Relaxed surfaces of InTlF4 (Pbcm)

Miller indices refer to the conventional cell with roughly a = 6.6 Å, b = 8.2 Å, c = 8.2 Å. A slab's termination, or an adsorbate's site, needn't be the most stable one. Unless it was free, the lattice is the bulk crystal's, which may come from another functional.

A (100) slab (32 F, 8 In and 8 Tl atoms), relaxed in r2SCAN:
48
Lattice="7.9946 0 0 0 8.0895 0 0 0 27.0013" pbc="T T F"
Tl 2.336 2.022 7.444
Tl 1.661 6.067 7.444
F 0.647 0.452 8.464
F 0.647 3.593 8.464
F 3.35 4.497 8.464
F 3.35 7.638 8.464
F 5.996 0 9.677
F 5.996 4.045 9.677
F 3.697 2.022 9.751
F 0.301 6.067 9.751
In 7.983 0.003 10.333
In 4.009 4.048 10.333
In 7.983 4.042 10.333
In 4.009 8.086 10.333
F 7.837 2.022 10.927
F 4.155 6.067 10.927
F 1.999 0 11.028
F 1.999 4.045 11.028
F 4.573 0.494 12.207
F 4.573 3.551 12.207
F 7.419 4.539 12.207
F 7.419 7.595 12.207
Tl 2.513 2.022 13.522
Tl 6.51 2.022 13.479
Tl 1.485 6.067 13.522
Tl 5.482 6.067 13.479
F 0.576 0.494 14.795
F 0.576 3.551 14.795
F 3.422 4.539 14.795
F 3.422 7.595 14.795
F 5.996 0 15.973
F 5.996 4.045 15.973
F 3.84 2.022 16.074
F 0.157 6.067 16.074
In 3.986 0.003 16.669
In 0.011 4.048 16.669
In 3.986 4.042 16.669
In 0.011 8.086 16.669
F 7.694 2.022 17.25
F 4.298 6.067 17.25
F 1.999 0 17.325
F 1.999 4.045 17.325
F 4.645 0.452 18.538
F 4.645 3.593 18.538
F 7.347 4.497 18.538
F 7.347 7.638 18.538
Tl 6.333 2.022 19.557
Tl 5.658 6.067 19.557
